Relaxed point defects in La2Mo3O12 (C2/c)

Each is one defect in a periodic cell, named by the atoms that it adds and removes. Nearby atoms may have rearranged, and its site needn't be the most stable one. Unless it was free, the lattice is the bulk crystal's, which may come from another functional.

Nb in place of one Mo atom (La12Mo17NbO72, charge +1), loosely relaxed in r2SCAN:
102
Lattice="0 11.9087 0 3.7713 0 -11.4285 -11.3906 5.9543 -0.0007" pbc="T T T"
O 3.154 3.26 -10.952
O -0.678 9.168 -11.014
O -5.183 12.427 -10.956
O 2.421 12.43 -10.979
O -4.455 15.143 -11.021
O -1.395 6.494 -10.933
Mo 0.956 1.544 -10.618
Mo -2.837 7.546 -10.57
Mo -6.655 13.443 -10.581
La -6.655 7.407 -10.439
La 0.923 7.402 -10.4
O -0.524 12.548 -10.362
La -2.866 13.379 -10.423
O -4.304 6.628 -10.281
O 3.257 6.598 -10.254
O -1.422 3.55 -10.067
O -5.195 9.509 -10.06
O 2.387 9.465 -10.046
O 1.2 2.337 -9.071
O -6.376 14.301 -9.069
O -7.188 5.474 -8.968
O -2.567 8.341 -9.019
O 0.383 5.47 -8.93
O -3.418 11.462 -8.946
Mo -0.99 4.463 -8.569
Mo -4.777 10.44 -8.575
Mo -8.526 16.343 -8.57
O -2.307 5.531 -8.15
O -6.912 8.306 -8.157
O 1.518 11.418 -8.182
O -6.131 11.481 -8.218
O -3.148 14.303 -8.144
O 0.873 8.105 -7.995
O -0.584 3.509 -7.096
O -4.39 9.493 -7.07
O -8.109 15.43 -7.056
O -1.371 12.547 -6.937
La 0.915 1.456 -6.809
La -6.547 13.466 -6.764
La -2.876 7.434 -6.742
O -8.916 9.26 -6.556
Mo -2.835 13.461 -6.631
O -5.279 6.833 -6.529
Mo -6.792 7.696 -6.521
Mo 0.92 7.388 -6.403
O -9.066 12.176 -6.413
O -4.285 12.452 -6.267
O -8.138 6.562 -6.179
O -1.113 9.028 -6.165
O -5.054 15.229 -6.159
O -0.516 6.393 -6.014
Nb -8.329 10.493 -5.351
O -2.531 2.648 -5.281
O 0.582 11.276 -5.286
O -6.748 11.552 -5.335
O -3.274 5.439 -5.218
O 1.365 8.517 -5.155
O -6.691 8.987 -5.225
Mo -0.857 10.261 -4.9
Mo -4.724 4.423 -4.819
La -4.677 10.502 -4.668
O -2.329 11.195 -4.735
La -8.504 16.394 -4.661
La -1.023 4.359 -4.618
O -6.212 5.294 -4.499
O 0.414 2.321 -4.442
O -3.241 8.373 -4.346
O -6.995 14.367 -4.334
O -9.841 10.869 -4.061
O -8.897 9.822 -3.534
O -4.391 3.597 -3.304
O -9.102 6.469 -3.294
O -0.627 9.535 -3.32
O -1.504 6.348 -3.212
O -5.149 12.423 -3.219
Mo 0.913 1.508 -2.9
Mo -2.842 7.41 -2.864
Mo -6.555 13.394 -2.877
O -4.222 6.416 -2.484
O -7.879 12.321 -2.522
O -0.39 12.345 -2.478
O -1.191 3.535 -2.358
O -5.13 9.563 -2.422
O -8.867 15.527 -2.416
O -10.01 8.39 -1.412
O -2.429 8.356 -1.387
O -6.207 14.342 -1.384
O -3.31 11.202 -1.156
O -7.111 5.316 -1.13
O -10.921 11.273 -1.071
La -4.77 4.495 -1.019
La -0.957 10.425 -1.03
La -8.578 10.49 -1.034
Mo -4.807 10.332 -0.869
Mo -8.581 16.306 -0.864
Mo -0.992 4.385 -0.821
O -3.159 2.719 -0.461
O -10.039 5.412 -0.475
O -2.453 5.419 -0.477
O -6.244 11.372 -0.476
O -10.802 14.562 -0.455
O -7.008 8.674 -0.445

Nb in place of one Mo atom (La12Mo17NbO72, charge +3), loosely relaxed in r2SCAN:
102
Lattice="0 11.9087 0 3.7713 0 -11.4285 -11.3906 5.9543 -0.0007" pbc="T T T"
O 3.23 3.237 -11.134
O 2.472 12.389 -11.101
O -5.138 12.502 -10.975
O -4.487 15.127 -11.021
O -0.553 9.174 -10.899
O -1.352 6.454 -10.849
Mo 0.96 1.437 -10.676
Mo -6.597 13.57 -10.725
La -6.624 7.361 -10.553
Mo -2.812 7.489 -10.506
O 3.365 6.657 -10.415
O -4.301 6.599 -10.278
La 1.001 7.342 -10.309
La -2.845 13.318 -10.283
O -0.518 12.481 -10.237
O 2.417 9.433 -10.12
O -1.538 3.485 -9.959
O -5.23 9.449 -10.049
O 1.283 2.328 -9.209
O -6.423 14.445 -9.193
O -7.088 5.461 -9.117
O -2.571 8.297 -8.953
O 0.3 5.392 -8.902
O -3.446 11.327 -8.946
Mo -8.455 16.378 -8.708
Mo -1.094 4.441 -8.496
Mo -4.841 10.382 -8.547
O 1.592 11.485 -8.38
O -6.927 8.284 -8.266
O -6.154 11.486 -8.246
O -2.425 5.482 -8.06
O 1.432 7.563 -7.808
O -3.116 13.792 -7.791
O -8.109 15.549 -7.136
La 0.872 1.408 -6.985
O -0.677 3.462 -7.037
O -4.462 9.519 -7.001
La -6.663 13.535 -6.998
O -9.048 9.225 -6.751
La -2.926 7.497 -6.703
Mo -6.885 7.859 -6.582
O -5.375 7.038 -6.396
O -1.287 12.433 -6.432
O -1.374 9.465 -6.294
O -5.172 15.387 -6.323
O -8.162 6.68 -6.215
O -0.688 6.677 -6.212
Mo 1.086 6.976 -6.19
O -8.412 12.021 -6.193
Mo -3.023 13.141 -6.17
O -4.716 12.457 -6.009
O -6.844 9.338 -5.398
O 0.7 11.303 -5.445
Nb -8.757 10.305 -5.337
O 1.381 8.312 -5.154
Mo -1.024 10.735 -5.186
O -2.848 2.593 -5.079
O -3.432 5.371 -5.092
O 0.983 5.309 -5.012
Mo -4.882 4.343 -4.849
O -2.731 11.518 -4.812
La -8.581 16.344 -4.783
La -1.165 4.4 -4.685
O -6.288 5.315 -4.598
O -6.994 14.346 -4.57
La -4.758 10.366 -4.525
O 1.062 2.666 -4.421
O -3.346 8.365 -4.326
O -0.894 9.988 -3.599
O -7.374 11.17 -3.455
O -8.944 6.347 -3.295
O -1.527 6.399 -3.29
O -8.385 10.13 -3.284
O -4.93 3.369 -3.244
O -5.276 12.496 -3.229
Mo -10.205 7.5 -2.967
Mo -6.367 13.781 -2.955
Mo -2.89 7.393 -2.854
O -0.288 0.667 -2.719
O -7.847 12.376 -2.74
O -1.255 3.613 -2.454
O -8.464 15.321 -2.508
O -4.208 6.328 -2.424
O -5.053 9.498 -2.298
O -9.781 8.371 -1.454
O -2.392 8.358 -1.431
La -0.953 10.48 -1.207
O -10.83 11.274 -1.206
O -6.221 14.295 -1.241
O -7.053 5.276 -1.05
O -3.327 11.247 -1.107
Mo -0.924 4.432 -0.919
La -4.726 4.477 -0.901
Mo -8.501 16.218 -0.948
La -8.503 10.469 -0.827
O -9.972 5.357 -0.723
Mo -4.769 10.302 -0.749
O -10.744 14.625 -0.659
O -3.246 2.589 -0.499
O -2.397 5.405 -0.442
O -6.894 8.663 -0.355
O -6.221 11.346 -0.397

Nb in place of one Mo atom (La12Mo17NbO72, atomic moments summing to 0.8 μB), loosely relaxed in r2SCAN:
102
Lattice="0 11.9087 0 3.7713 0 -11.4285 -11.3906 5.9543 -0.0007" pbc="T T T"
O 3.15 3.281 -10.963
O -0.666 9.197 -10.99
O -5.189 12.427 -10.961
O 2.422 12.433 -10.975
O -4.458 15.154 -11.012
O -1.395 6.492 -10.928
Mo 0.944 1.527 -10.606
Mo -2.849 7.527 -10.564
Mo -6.661 13.433 -10.587
La -6.666 7.422 -10.425
La 0.918 7.409 -10.396
La -2.879 13.376 -10.422
O -4.32 6.614 -10.274
O 3.246 6.58 -10.285
O -0.537 12.531 -10.334
O -1.428 3.549 -10.067
O -5.185 9.494 -10.065
O 2.386 9.464 -10.05
O 1.2 2.331 -9.069
O -6.389 14.271 -9.064
O -7.187 5.463 -8.978
O -2.572 8.333 -9.02
O -3.415 11.463 -8.959
O 0.362 5.482 -8.927
Mo -1.01 4.467 -8.569
Mo -4.774 10.436 -8.589
Mo -8.527 16.341 -8.571
O -2.34 5.524 -8.165
O -6.942 8.316 -8.171
O 1.519 11.421 -8.184
O -6.132 11.472 -8.23
O -3.131 14.285 -8.137
O 0.866 8.116 -8.006
O -0.591 3.515 -7.101
O -4.377 9.504 -7.087
O -8.106 15.423 -7.064
O -1.384 12.529 -6.888
La 0.931 1.469 -6.78
La -2.894 7.448 -6.734
La -6.588 13.404 -6.739
O -5.29 6.818 -6.601
O -8.975 12.176 -6.569
Mo -2.85 13.453 -6.611
Mo 0.975 7.31 -6.458
Mo -6.803 7.687 -6.535
O -8.892 9.172 -6.436
O -4.311 12.444 -6.256
O -8.141 6.527 -6.182
O -5.06 15.193 -6.164
O -0.558 6.433 -6.116
O -1.269 9.182 -6.15
O -2.531 2.653 -5.282
O 0.571 11.301 -5.265
O -3.297 5.437 -5.233
O 1.357 8.47 -5.22
O -6.586 8.933 -5.246
Nb -8.411 10.464 -5.202
O -6.812 11.551 -5.236
Mo -0.922 10.349 -4.873
Mo -4.735 4.403 -4.838
La -4.726 10.507 -4.662
La -8.529 16.382 -4.684
La -1.001 4.411 -4.623
O -2.376 11.296 -4.614
O -6.222 5.277 -4.533
O 0.442 2.349 -4.403
O 1.315 5.197 -4.448
O -3.289 8.381 -4.338
O -7 14.38 -4.332
O -8.6 9.727 -3.433
O -4.409 3.598 -3.305
O -9.074 6.45 -3.281
O -0.663 9.54 -3.333
O -1.544 6.38 -3.218
O -5.18 12.413 -3.174
Mo 0.951 1.505 -2.891
Mo -2.88 7.436 -2.854
Mo -6.574 13.414 -2.866
O -4.249 6.43 -2.468
O -0.363 12.339 -2.49
O -7.928 12.397 -2.483
O -1.232 3.564 -2.352
O -5.089 9.558 -2.391
O -8.864 15.533 -2.414
O -10.027 8.374 -1.383
O -2.444 8.374 -1.375
O -6.213 14.366 -1.374
O -7.107 5.324 -1.12
La -8.57 10.458 -1.115
O -3.295 11.235 -1.134
O -10.914 11.284 -1.109
La -4.766 4.494 -1.025
La -0.954 10.428 -1.039
Mo -4.79 10.354 -0.851
Mo -8.579 16.313 -0.862
Mo -0.991 4.412 -0.827
O -10.038 5.414 -0.475
O -2.467 5.429 -0.476
O -6.248 11.374 -0.483
O -10.8 14.569 -0.453
O -3.183 2.697 -0.446
O -6.999 8.652 -0.44

Nb in place of one Mo atom (La12Mo17NbO72, charge +2, atomic moments summing to 0.8 μB), loosely relaxed in r2SCAN:
102
Lattice="0 11.9087 0 3.7713 0 -11.4285 -11.3906 5.9543 -0.0007" pbc="T T T"
O 3.16 3.236 -10.978
O -0.678 9.178 -11.035
O 2.412 12.418 -10.986
O -4.455 15.144 -11.021
O -1.394 6.49 -10.939
O -5.18 12.442 -10.929
Mo 0.952 1.541 -10.629
Mo -2.836 7.537 -10.563
Mo -6.661 13.465 -10.584
La -6.664 7.373 -10.452
La 0.919 7.402 -10.398
O -0.525 12.541 -10.378
La -2.854 13.39 -10.408
O -4.303 6.624 -10.276
O 3.26 6.613 -10.251
O -1.408 3.552 -10.06
O 2.382 9.461 -10.055
O -5.212 9.491 -10.025
O 1.191 2.333 -9.079
O -6.388 14.337 -9.076
O -7.2 5.466 -8.962
O -2.561 8.334 -9.013
O 0.401 5.47 -8.918
O -3.427 11.444 -8.948
Mo -0.969 4.459 -8.562
Mo -8.541 16.335 -8.575
Mo -4.787 10.437 -8.547
O -6.92 8.273 -8.156
O 1.507 11.416 -8.185
O -6.141 11.48 -8.211
O -2.287 5.522 -8.129
O -3.172 14.302 -8.134
O 0.861 8.129 -8.003
O -0.578 3.497 -7.085
O -8.127 15.425 -7.056
O -4.405 9.485 -7.042
O -1.369 12.529 -6.98
La 0.896 1.449 -6.827
La -6.527 13.517 -6.799
La -2.862 7.438 -6.741
O -8.932 9.327 -6.635
Mo -2.83 13.441 -6.642
O -5.284 6.835 -6.489
Mo -6.795 7.688 -6.524
Mo 0.917 7.421 -6.406
O -9.028 12.246 -6.407
O -4.275 12.438 -6.275
O -8.145 6.578 -6.176
O -1.074 9.001 -6.179
O -5.068 15.265 -6.135
O -0.48 6.375 -6.01
Nb -8.257 10.523 -5.463
O -6.692 11.54 -5.442
O -2.521 2.61 -5.274
O 0.585 11.296 -5.288
O -3.273 5.453 -5.207
O -6.751 9.017 -5.236
O 1.336 8.555 -5.145
Mo -0.827 10.241 -4.911
Mo -4.744 4.456 -4.798
O -2.3 11.179 -4.763
La -4.624 10.501 -4.659
La -1.111 4.345 -4.643
La -8.505 16.388 -4.649
O 0.526 2.395 -4.415
O -6.236 5.308 -4.444
O -3.228 8.382 -4.347
O -7.025 14.332 -4.336
O -9.729 10.895 -3.984
O -8.881 9.945 -3.543
O -4.383 3.597 -3.314
O -9.114 6.438 -3.271
O -0.611 9.534 -3.327
O -5.181 12.422 -3.252
O -1.479 6.348 -3.23
Mo 0.904 1.484 -2.891
Mo -2.825 7.4 -2.872
Mo -6.59 13.37 -2.877
O -7.907 12.252 -2.553
O -4.199 6.396 -2.501
O -0.433 12.353 -2.501
O -1.182 3.542 -2.385
O -5.151 9.571 -2.436
O -8.857 15.496 -2.416
O -2.426 8.344 -1.396
O -9.993 8.4 -1.439
O -6.225 14.321 -1.395
O -3.325 11.203 -1.193
O -7.113 5.304 -1.138
O -10.911 11.266 -1.065
La -4.774 4.491 -1.02
La -0.974 10.422 -1.04
Mo -4.819 10.34 -0.883
La -8.57 10.493 -0.886
Mo -8.582 16.297 -0.873
Mo -0.987 4.374 -0.834
O -3.161 2.714 -0.474
O -10.045 5.413 -0.503
O -2.441 5.408 -0.479
O -6.259 11.392 -0.488
O -10.804 14.569 -0.467
O -7.011 8.678 -0.428

Nb in place of one Mo atom (La12Mo17NbO72, charge -1), loosely relaxed in r2SCAN:
102
Lattice="0 11.9087 0 3.7713 0 -11.4285 -11.3906 5.9543 -0.0007" pbc="T T T"
O 3.17 3.301 -10.998
O -0.65 9.194 -10.956
O -5.182 12.437 -10.986
O 2.424 12.434 -10.966
O -4.463 15.17 -11.021
O -1.387 6.489 -10.929
Mo 0.938 1.515 -10.589
Mo -2.84 7.528 -10.583
Mo -6.655 13.429 -10.597
La -6.663 7.448 -10.414
La -2.887 13.369 -10.432
O -4.321 6.623 -10.311
O 3.258 6.564 -10.296
La 0.919 7.387 -10.302
O -0.542 12.522 -10.301
O -1.462 3.507 -10.101
O -5.164 9.479 -10.092
O 2.369 9.451 -10.006
O 1.209 2.337 -9.062
O -6.372 14.261 -9.076
O 0.327 5.385 -8.968
O -7.189 5.478 -9
O -2.569 8.336 -9.041
O -3.386 11.452 -8.983
Mo -1.059 4.41 -8.583
Mo -4.754 10.428 -8.617
Mo -8.536 16.37 -8.561
O -6.102 11.476 -8.273
O -2.377 5.487 -8.21
O -6.915 8.322 -8.156
O 1.499 11.445 -8.191
O -3.073 14.268 -8.129
O 0.829 7.873 -7.903
O -0.609 3.493 -7.096
O -4.363 9.511 -7.115
O -8.117 15.451 -7.068
O -5.239 6.631 -6.809
O -1.361 12.508 -6.799
La -6.607 13.369 -6.753
La 0.985 1.506 -6.745
La -2.89 7.461 -6.749
O -8.777 12.284 -6.663
Mo -6.711 7.557 -6.574
Mo -2.833 13.447 -6.583
Mo 0.972 7.127 -6.296
O -8.827 9.163 -6.305
O -4.303 12.447 -6.261
O -8.132 6.471 -6.227
O -5.086 15.223 -6.178
O -0.781 6.535 -6.14
O -1.403 9.385 -6.139
O -2.547 2.672 -5.273
O -6.334 8.675 -5.267
O -3.321 5.449 -5.2
O 1.323 8.438 -5.211
Nb -8.525 10.579 -5.156
O 0.583 11.365 -5.239
O -6.789 11.453 -5.242
O 1.113 5.492 -4.942
Mo -0.973 10.482 -4.853
Mo -4.772 4.422 -4.848
La -1.021 4.495 -4.669
La -4.73 10.477 -4.671
La -8.561 16.381 -4.708
O -6.255 5.316 -4.556
O -2.42 11.417 -4.494
O 0.466 2.423 -4.377
O -7.009 14.38 -4.353
O -3.279 8.368 -4.323
O -0.693 9.588 -3.358
O -8.521 9.87 -3.429
O -4.482 3.593 -3.316
O -9.062 6.474 -3.3
O -1.538 6.396 -3.171
O -5.199 12.409 -3.175
Mo 0.957 1.515 -2.901
Mo -6.566 13.444 -2.872
Mo -2.884 7.447 -2.828
O -4.251 6.429 -2.451
O -0.362 12.345 -2.506
O -7.942 12.459 -2.485
O -1.264 3.609 -2.363
O -5.037 9.539 -2.376
O -8.865 15.551 -2.418
O -10.015 8.382 -1.401
O -2.447 8.394 -1.355
O -6.206 14.381 -1.367
La -8.539 10.449 -1.176
O -10.892 11.306 -1.156
O -7.093 5.332 -1.131
O -3.289 11.241 -1.097
La -4.748 4.492 -1.022
La -0.954 10.432 -1.048
Mo -8.572 16.334 -0.869
Mo -0.977 4.448 -0.848
Mo -4.773 10.336 -0.832
O -10.036 5.431 -0.487
O -2.461 5.441 -0.459
O -6.956 8.656 -0.465
O -6.229 11.369 -0.496
O -3.191 2.672 -0.436
O -10.814 14.577 -0.45

Nb in place of one Mo atom (La12Mo17NbO72, charge -2, atomic moments summing to 0.9 μB), loosely relaxed in r2SCAN:
102
Lattice="0 11.9087 0 3.7713 0 -11.4285 -11.3906 5.9543 -0.0007" pbc="T T T"
O 3.18 3.309 -11.005
O -0.665 9.2 -10.959
O -5.172 12.437 -10.987
O 2.425 12.443 -10.973
O -4.467 15.168 -11.018
O -1.401 6.493 -10.929
Mo 0.94 1.517 -10.593
Mo -2.845 7.538 -10.596
Mo -6.649 13.433 -10.609
La -6.662 7.449 -10.417
La -2.884 13.365 -10.442
O -4.328 6.629 -10.329
O 3.269 6.569 -10.309
O -0.538 12.52 -10.303
La 0.912 7.408 -10.173
O -1.468 3.481 -10.118
O -5.16 9.478 -10.103
O 2.364 9.488 -10.058
O 1.215 2.331 -9.063
O -2.58 8.342 -9.053
O -6.397 14.274 -9.085
O 0.294 5.336 -8.985
O -7.202 5.47 -9.009
O -3.374 11.449 -8.992
Mo -1.09 4.38 -8.584
Mo -4.744 10.426 -8.627
Mo -8.542 16.349 -8.562
O -6.092 11.476 -8.291
O -2.418 5.45 -8.237
O -6.905 8.319 -8.162
O 1.498 11.426 -8.169
O -3.07 14.276 -8.139
O 0.854 7.848 -7.942
O -0.622 3.466 -7.095
O -4.359 9.514 -7.123
O -8.085 15.469 -7.048
O -5.239 6.604 -6.833
La -2.852 7.442 -6.755
O -1.361 12.513 -6.806
La -6.643 13.352 -6.761
La 0.988 1.514 -6.739
Mo -6.699 7.541 -6.582
O -8.735 12.289 -6.628
Mo -2.832 13.454 -6.589
O -8.82 9.162 -6.312
O -4.294 12.447 -6.277
O -8.131 6.476 -6.226
O -0.837 6.503 -6.187
Mo 0.972 7.162 -6.204
O -5.091 15.217 -6.175
O -1.408 9.406 -6.138
O -2.555 2.671 -5.27
O -6.305 8.645 -5.271
O -6.749 11.423 -5.256
O -3.339 5.442 -5.187
O 1.306 8.54 -5.183
Nb -8.518 10.61 -5.196
O 0.574 11.398 -5.224
O 1.103 5.493 -4.935
Mo -4.782 4.411 -4.842
Mo -0.969 10.491 -4.846
La -1.019 4.531 -4.701
La -4.714 10.472 -4.682
La -8.57 16.377 -4.722
O -6.259 5.316 -4.556
O -2.415 11.432 -4.494
O 0.463 2.427 -4.378
O -3.277 8.368 -4.323
O -6.997 14.383 -4.349
O -8.517 9.922 -3.443
O -4.498 3.584 -3.304
O -9.068 6.474 -3.295
O -0.708 9.597 -3.349
O -1.541 6.405 -3.161
O -5.19 12.409 -3.177
Mo 0.949 1.518 -2.903
Mo -6.546 13.458 -2.868
Mo -2.89 7.454 -2.82
O -0.371 12.355 -2.496
O -7.928 12.486 -2.475
O -1.261 3.625 -2.371
O -4.258 6.431 -2.445
O -5.033 9.535 -2.387
O -8.855 15.547 -2.416
O -10.013 8.388 -1.409
O -2.457 8.407 -1.358
O -6.189 14.387 -1.355
La -8.54 10.455 -1.206
O -10.885 11.32 -1.163
O -7.09 5.327 -1.13
O -3.291 11.243 -1.095
La -4.736 4.505 -1.008
La -0.961 10.421 -1.039
Mo -0.972 4.461 -0.855
Mo -8.572 16.332 -0.869
Mo -4.774 10.332 -0.839
O -10.036 5.431 -0.492
O -2.453 5.441 -0.45
O -6.958 8.662 -0.486
O -6.229 11.369 -0.507
O -10.8 14.578 -0.469
O -3.185 2.672 -0.443

One O vacancy (La12Mo18O71, charge +2), loosely relaxed in r2SCAN:
101
Lattice="0 11.9087 0 3.7713 0 -11.4285 -11.3906 5.9543 -0.0007" pbc="T T T"
O 3.576 6.075 -11.152
O -5.084 12.31 -11.159
O 2.425 0.632 -10.984
O -0.662 9.339 -10.993
O -4.769 14.861 -10.964
O -1.428 6.472 -10.885
Mo -6.506 13.372 -10.89
O 3.254 3.384 -10.703
Mo 1.046 1.711 -10.626
O -0.461 12.743 -10.609
Mo -2.9 7.446 -10.488
La 0.759 7.574 -10.358
La -2.836 13.372 -10.376
La -6.619 7.399 -10.331
O -1.31 3.527 -10.068
O -4.37 6.557 -10.135
O -5.126 9.449 -10.055
O 2.348 9.494 -10.117
O -6.748 13.916 -9.262
O 1.234 2.33 -9.01
O -7.261 5.448 -8.991
O -2.537 8.325 -9.016
O -3.389 11.468 -8.985
O 0.427 5.544 -8.933
Mo -0.93 4.503 -8.575
Mo -4.721 10.411 -8.582
Mo 2.777 10.384 -8.592
O -2.296 5.525 -8.223
O -6.091 11.416 -8.21
O 1.454 11.437 -8.177
O -6.966 8.295 -8.103
O 0.666 8.363 -8.076
O -3.206 14.296 -8.132
O -0.527 3.57 -7.093
O -4.301 9.49 -7.09
O -8.112 15.408 -7.127
O -9.007 12.546 -6.852
O -1.437 12.618 -6.871
O -5.225 6.611 -6.79
La -6.665 13.34 -6.75
La 0.911 1.458 -6.698
La -2.874 7.418 -6.713
Mo 0.915 7.503 -6.552
Mo -2.914 13.516 -6.575
Mo -6.702 7.519 -6.546
O -8.159 6.491 -6.167
O -0.544 6.467 -6.185
O -8.933 9.244 -6.167
O -4.345 12.452 -6.2
O -1.265 9.172 -6.132
O -5.066 15.107 -6.127
O -2.51 2.746 -5.278
O 1.297 8.62 -5.251
O -6.368 8.702 -5.284
O -3.266 5.413 -5.238
O -7.07 11.391 -5.231
O 0.534 11.376 -5.239
Mo -0.923 10.346 -4.865
Mo -8.529 10.357 -4.87
Mo -4.689 4.356 -4.84
La -4.746 10.459 -4.71
La -8.536 16.393 -4.712
La -0.938 4.553 -4.646
O -6.179 5.232 -4.552
O 1.398 5.323 -4.563
O -2.394 11.263 -4.617
O -3.345 8.405 -4.341
O -7.085 14.297 -4.322
O 0.471 2.467 -4.246
O -4.369 3.591 -3.28
O -8.294 9.483 -3.349
O -0.662 9.566 -3.309
O -9.075 6.408 -3.246
O -1.594 6.462 -3.245
O -5.31 12.352 -3.2
Mo -10.399 7.45 -2.814
Mo -2.951 7.471 -2.85
Mo -6.691 13.352 -2.844
O -4.305 6.435 -2.475
O -8.033 12.291 -2.503
O -5.109 9.552 -2.397
O -0.375 12.401 -2.418
O -8.87 15.516 -2.405
O -0.614 4.258 -1.977
O -2.52 8.417 -1.371
O -6.311 14.328 -1.356
O -9.962 8.326 -1.289
O -3.266 11.301 -1.269
La -4.828 4.515 -1.058
La -8.38 10.268 -1.087
La -1.012 10.444 -1.078
O -7.183 5.163 -0.856
Mo -4.745 10.422 -0.919
Mo -8.672 16.164 -0.798
O -10.862 14.48 -0.671
O -2.788 3.047 -0.451
O -6.224 11.394 -0.515
Mo -1.182 4.571 -0.377
O -6.976 8.521 -0.426
O -10.068 17.225 -0.433
O -2.71 5.561 -0.331

One O vacancy (La12Mo18O71), loosely relaxed in r2SCAN:
101
Lattice="0 11.9087 0 3.7713 0 -11.4285 -11.3906 5.9543 -0.0007" pbc="T T T"
O -5.094 12.352 -11.173
O -0.701 9.341 -10.975
O -4.5 15.174 -11.02
O -1.447 6.484 -10.92
O 2.448 12.446 -10.941
O 3.451 3.612 -10.811
Mo -6.722 13.158 -10.849
Mo 0.889 1.435 -10.6
Mo -2.938 7.455 -10.582
O 2.948 6.484 -10.423
La -6.691 7.42 -10.394
La 0.761 7.489 -10.383
La -2.925 13.378 -10.407
O -4.404 6.52 -10.305
O -0.619 12.466 -10.305
O -1.407 3.521 -10.055
O -5.121 9.404 -10.06
O 2.386 9.489 -10.088
O -6.534 13.812 -9.194
O 1.179 2.288 -9.091
O -2.648 8.284 -9.055
O -7.187 5.454 -8.981
O -3.424 11.453 -8.975
O 0.332 5.506 -8.932
Mo -1.001 4.448 -8.553
Mo -4.707 10.339 -8.575
Mo 2.829 10.409 -8.603
O -2.355 5.479 -8.171
O -6.098 11.292 -8.168
O 1.489 11.455 -8.199
O -6.958 8.278 -8.12
O 0.601 8.309 -8.072
O -3.144 14.304 -8.099
O -0.537 3.526 -7.077
O -4.268 9.447 -7.064
O -8.1 15.405 -7.148
O -8.992 12.531 -6.898
La 0.911 1.469 -6.754
O -5.204 6.605 -6.805
O -1.428 12.607 -6.795
La -6.635 13.33 -6.839
La -2.848 7.404 -6.717
Mo -6.691 7.498 -6.565
Mo 0.923 7.464 -6.563
Mo -2.892 13.538 -6.531
O -8.141 6.465 -6.19
O -8.92 9.208 -6.176
O -4.323 12.46 -6.197
O -0.539 6.447 -6.148
O -1.281 9.198 -6.111
O -5.018 15.098 -6.148
O 1.316 8.603 -5.281
O -6.374 8.681 -5.296
O -7.054 11.372 -5.272
O -2.491 2.762 -5.225
O -3.253 5.416 -5.228
O 0.541 11.378 -5.244
Mo -4.669 4.347 -4.852
Mo -8.502 10.34 -4.892
Mo -0.926 10.37 -4.847
La -4.752 10.46 -4.718
La -8.519 16.357 -4.705
O -6.167 5.221 -4.596
O 1.434 5.33 -4.618
O -2.405 11.27 -4.568
La -0.892 4.588 -4.513
O -3.39 8.422 -4.367
O -7.054 14.305 -4.356
O 0.478 2.462 -4.236
O -8.263 9.513 -3.354
O -4.358 3.598 -3.285
O -9.084 6.366 -3.265
O -1.643 6.545 -3.289
O -0.642 9.567 -3.309
O -5.302 12.34 -3.227
Mo -6.679 13.354 -2.872
Mo -10.424 7.398 -2.832
Mo -3.005 7.522 -2.845
O -8.039 12.307 -2.551
O -4.332 6.46 -2.476
O -0.422 12.364 -2.468
O -4.973 9.584 -2.377
O -8.817 15.504 -2.405
O -0.227 4.653 -2.006
O -2.526 8.451 -1.366
O -6.27 14.303 -1.394
O -9.992 8.281 -1.327
O -7.08 5.337 -1.124
La -8.554 10.361 -1.079
O -3.267 11.385 -1.099
La -4.726 4.469 -1.016
La -0.972 10.417 -1.038
Mo -4.758 10.46 -0.865
Mo -8.562 16.334 -0.876
O -6.289 11.387 -0.563
O -10.897 14.344 -0.622
O -10.081 5.367 -0.516
O -2.588 5.485 -0.491
O -7.026 8.577 -0.473
O -3.169 2.601 -0.438
Mo -0.783 4.987 -0.332
